Relaxed surfaces of Rb2VAgTe4 (Fddd)

Miller indices refer to the conventional cell with roughly a = 6.3 Å, b = 14.7 Å, c = 23.9 Å. A slab's termination, or an adsorbate's site, needn't be the most stable one. Unless it was free, the lattice is the bulk crystal's, which may come from another functional.

A (001) slab (2 Ag, 4 Rb, 8 Te and 2 V atoms), relaxed in r2SCAN+rVV10:
16
Lattice="6.2306 0 0 3.1153 7.1504 0 0 0 25.9145" pbc="T T F"
Rb 2.336 1.788 8.136
Te 5.654 3.873 8.189
Te 8.365 6.852 8.189
Ag 3.894 5.363 9.67
V 7.009 5.363 9.7
Te 2.171 3.919 11.244
Te 5.618 6.807 11.244
Rb 5.452 1.788 11.499
Rb 3.894 5.363 14.416
Te 3.728 0.343 14.67
Te 7.175 3.232 14.67
V 2.336 1.788 16.214
Ag 5.452 1.788 16.245
Te 0.981 0.298 17.726
Te 3.692 3.277 17.726
Rb 7.009 5.363 17.778

A (012) slab (6 Ag, 12 Rb, 24 Te and 6 V atoms), relaxed in r2SCAN+rVV10 with the first 28 atoms held:
48
Lattice="6.2306 0 0 3.1153 19.2822 0 0 0 32.1196" pbc="T T F"
Te 8.389 16.934 12.328
Ag 3.894 14.822 12.463
V 7.009 14.822 12.463
Te 2.158 12.711 12.597
Te 3.716 7.755 12.746
Rb 5.452 18.664 13.545
Rb 3.894 3.991 13.778
Te 5.63 14.9 14.577
Te 7.188 9.944 14.726
V 2.336 7.833 14.861
Ag 5.452 7.833 14.861
Te 0.957 5.721 14.995
Te 5.63 0.766 15.144
Rb 3.894 11.674 15.943
Rb 8.567 16.284 16.176
Te 3.716 7.91 16.975
Te 2.158 2.955 17.124
V 0.779 0.843 17.259
Ag 3.894 0.843 17.259
Te 5.274 18.014 17.393
Te 6.831 13.058 17.543
Rb 5.452 4.685 18.342
Rb 7.009 9.295 18.574
Te 5.63 0.921 19.373
Te 4.072 15.247 19.523
Ag 2.336 13.136 19.657
V 5.452 13.136 19.657
Te 4.072 11.024 19.792
Te 0.416 2.262 7.953
Rb 3.972 18 9.231
Ag 2.252 2.471 9.972
Te 4.045 4.56 9.963
V 5.374 2.414 10.073
Te 3.974 0.325 10.246
Te 5.684 14.73 10.337
Rb 7.073 6.013 11.255
Rb 5.267 11.155 11.699
Te 0.58 2.463 12.179
Te 2.535 6.213 19.94
Rb 7.194 16.803 20.421
Rb 2.273 2.663 20.864
Te 6.777 13.228 21.782
Te 5.372 8.351 21.873
V 3.971 6.261 22.046
Ag 7.094 6.205 22.148
Te 5.301 4.115 22.157
Rb 2.259 9.958 22.889
Te 2.7 6.414 24.167
